Relaxed structures: Pca21 ZrO2(100) on P-31m CaSb2O6(10-12)

2 cells of ZrO2(100) on 1 of CaSb2O6(10-12), with [001] along [1-210]; the film is strained by +3.3% and +2.5% in the plane and −1.7% along its normal. The learned potential PET-MAD placed the film on the substrate, for up to three pairs of terminations. DFT then relaxed up to 6 Å on each side of the interface, with the rest of the substrate held and the rest of the film rigid, and the same atoms of each slab alone.

The interface (9 Ca, 110 O, 18 Sb and 28 Zr atoms), relaxed in r2SCAN+rVV10:
165
Lattice="5.2529 0 0 0 10.3765 0 0 0 51.2" pbc="T T F"
O 0.465 4.649 6.559
O 4.795 1.276 6.727
Sb 0.31 2.856 7.33
O 3.603 6.506 7.335
Ca 5.187 9.666 7.75
O 1.991 2.406 7.937
O 0.934 7.487 7.886
Sb 5.198 5.731 8.173
O 4.58 3.854 8.709
O 3.241 9.002 8.746
Sb 2.6 7.085 8.925
O 1.619 5.382 9.224
O 0.94 0.024 9.651
O 4.266 6.444 9.834
Ca 2.639 3.29 9.85
O 3.605 1.064 10.213
Sb 2.615 9.729 10.507
O 1.91 7.878 10.65
O 0.698 2.525 11.046
Sb 5.244 0.677 11.274
O 4.281 9.319 11.527
O 3.606 4.025 11.848
Ca 5.237 7.164 11.923
O 1.66 0.017 12.143
O 0.966 5.055 12.416
Sb 0 3.338 12.72
O 4.559 1.484 12.947
O 3.32 6.522 13.221
Sb 2.626 4.668 13.449
O 1.66 2.952 13.752
O 0.966 7.99 14.026
Ca 2.626 0.809 14.178
O 4.287 4.005 14.33
O 3.593 9.044 14.604
Sb 2.626 7.327 14.907
O 1.933 5.473 15.135
O 0.694 0.135 15.409
Sb 0 8.657 15.636
O 4.287 6.94 15.94
O 3.593 1.602 16.213
Ca 0 4.798 16.365
O 1.66 7.994 16.517
O 0.966 2.656 16.791
Sb 0 0.939 17.094
O 4.559 9.462 17.322
O 3.32 4.123 17.596
Sb 2.626 2.269 17.824
O 1.66 0.552 18.127
O 0.966 5.591 18.401
Ca 2.626 8.787 18.553
O 4.287 1.606 18.705
O 3.593 6.645 18.979
Sb 2.626 4.928 19.282
O 1.933 3.074 19.51
O 0.694 8.112 19.783
Sb 0 6.258 20.011
O 4.287 4.541 20.314
O 3.577 9.594 20.579
Ca 5.238 2.408 20.744
O 1.665 5.61 20.892
O 0.942 0.267 21.172
Sb 5.237 8.924 21.446
O 4.544 7.073 21.684
O 3.297 1.728 21.969
Sb 2.609 10.255 22.193
O 1.634 8.539 22.494
O 0.959 3.204 22.766
Ca 2.661 6.431 22.957
O 4.251 9.528 23.065
O 3.58 4.258 23.352
Sb 2.604 2.543 23.669
O 1.947 0.665 23.889
O 0.695 5.755 23.995
Sb 5.238 3.852 24.38
O 4.274 2.13 24.636
Ca 5.242 10.369 25.025
O 1.606 3.17 25.28
O 3.412 7.194 25.296
Sb 5.234 6.746 25.514
O 1.022 8.361 25.608
O 4.58 4.848 25.924
O 0.875 0.849 26.95
O 3.776 9.367 26.923
O 0.787 6.38 27.206
Zr 2.422 7.827 27.271
O 3.763 3.038 27.38
Zr 2.13 2.163 27.907
Zr 4.659 4.754 28.085
Zr 4.987 10.168 28.271
O 3.259 6.308 28.416
O 1.166 3.747 28.643
O 1.409 8.987 28.659
O 3.483 1.056 29.171
O 0.9 1.081 29.58
O 0.455 5.962 29.644
O 3.978 8.947 29.804
O 3.782 3.835 29.869
Zr 2.011 4.909 30.406
Zr 2.238 10.062 30.455
Zr 4.74 2.215 30.749
Zr 4.826 7.37 30.778
O 1.272 3.276 31.328
O 1.349 8.402 31.306
O 3.395 6.024 31.639
O 3.478 0.789 31.775
O 0.849 0.809 32.071
O 0.825 6.007 32.113
O 3.984 3.225 32.496
O 3.984 8.414 32.496
Zr 2.129 2.184 33.049
Zr 2.129 7.372 33.049
Zr 4.757 4.936 33.363
Zr 4.757 10.124 33.363
O 1.361 3.901 33.914
O 1.361 9.089 33.914
O 3.47 1.146 34.401
O 3.47 6.335 34.401
O 0.844 1.146 34.604
O 0.844 6.335 34.604
O 3.988 3.902 35.091
O 3.988 9.09 35.091
Zr 2.13 4.938 35.642
Zr 2.13 10.126 35.642
Zr 4.755 2.182 35.953
Zr 4.755 7.371 35.953
O 1.357 3.226 36.507
O 1.357 8.414 36.507
O 3.452 0.792 36.993
O 3.452 5.98 36.993
O 0.825 0.793 37.193
O 0.825 5.981 37.193
O 3.984 3.225 37.678
O 3.984 8.414 37.678
Zr 2.129 2.184 38.231
Zr 2.129 7.372 38.231
Zr 4.757 4.936 38.545
Zr 4.757 10.124 38.545
O 1.361 3.901 39.096
O 1.361 9.089 39.096
O 3.466 1.12 39.498
O 3.466 6.308 39.498
O 0.815 1.126 39.919
O 0.815 6.315 39.919
O 3.867 3.889 40.236
O 3.867 9.078 40.236
Zr 2.216 4.889 40.907
Zr 2.216 10.078 40.907
Zr 4.704 2.203 41.052
Zr 4.704 7.391 41.052
O 0.859 3.594 41.716
O 0.859 8.783 41.716
O 3.142 1.258 42.004
O 3.142 6.446 42.004
O 0.339 1.343 42.828
O 3.089 4.013 42.848
O 0.339 6.531 42.828
O 3.089 9.201 42.848
Zr 1.599 2.812 43.601
Zr 1.599 8.001 43.601
Zr 4.133 0.274 43.762
Zr 4.133 5.462 43.762
O 0.317 4.06 44.457
O 0.317 9.249 44.457
O 2.872 1.517 44.645
O 2.872 6.705 44.645

The strained slab of Pca21 ZrO2(100) alone (56 O and 28 Zr atoms), relaxed in r2SCAN+rVV10:
84
Lattice="5.2529 0 0 0 10.3765 0 0 0 30.72" pbc="T T F"
O 0.689 0.953 6.537
O 0.688 6.142 6.537
O 3.452 3.506 6.74
O 3.451 8.695 6.74
Zr 1.975 2.159 7.452
Zr 1.974 7.347 7.452
Zr 4.687 4.822 7.596
Zr 4.687 10.01 7.596
O 1.01 3.704 8.293
O 1.01 8.892 8.293
O 3.329 0.998 8.473
O 3.329 6.186 8.472
O 0.76 1.04 9.089
O 0.76 6.228 9.089
O 3.772 3.78 9.407
O 3.772 8.968 9.407
Zr 2.093 4.932 10.004
Zr 2.092 10.12 10.005
Zr 4.776 2.241 10.275
Zr 4.776 7.43 10.275
O 1.283 3.257 10.885
O 1.282 8.445 10.886
O 3.438 0.833 11.24
O 3.438 6.022 11.24
O 0.833 0.807 11.615
O 0.834 5.995 11.615
O 3.977 3.24 12.035
O 3.977 8.429 12.035
Zr 2.122 2.199 12.588
Zr 2.122 7.387 12.588
Zr 4.75 4.95 12.902
Zr 4.75 10.139 12.902
O 1.354 3.916 13.453
O 1.354 9.104 13.453
O 3.463 1.161 13.94
O 3.463 6.349 13.94
O 0.837 1.161 14.143
O 0.837 6.349 14.143
O 3.981 3.917 14.63
O 3.981 9.105 14.63
Zr 2.123 4.952 15.181
Zr 2.123 10.141 15.181
Zr 4.748 2.197 15.492
Zr 4.748 7.386 15.492
O 1.35 3.241 16.046
O 1.35 8.429 16.046
O 3.445 0.807 16.532
O 3.445 5.995 16.532
O 0.818 0.808 16.732
O 0.818 5.996 16.732
O 3.977 3.24 17.217
O 3.977 8.429 17.217
Zr 2.122 2.199 17.77
Zr 2.122 7.387 17.77
Zr 4.75 4.95 18.084
Zr 4.75 10.139 18.084
O 1.354 3.916 18.635
O 1.354 9.104 18.635
O 3.459 1.135 19.037
O 3.459 6.323 19.037
O 0.808 1.141 19.459
O 0.808 6.33 19.459
O 3.86 3.904 19.775
O 3.86 9.092 19.775
Zr 2.209 4.904 20.446
Zr 2.209 10.093 20.446
Zr 4.697 2.217 20.591
Zr 4.697 7.406 20.591
O 0.852 3.609 21.255
O 0.852 8.797 21.255
O 3.135 1.273 21.543
O 3.135 6.461 21.543
O 0.332 1.357 22.367
O 3.082 4.028 22.387
O 0.332 6.546 22.367
O 3.082 9.216 22.387
Zr 1.593 2.827 23.14
Zr 1.593 8.016 23.14
Zr 4.126 0.289 23.301
Zr 4.126 5.477 23.301
O 0.31 4.075 23.995
O 0.31 9.264 23.995
O 2.865 1.532 24.184
O 2.865 6.72 24.184
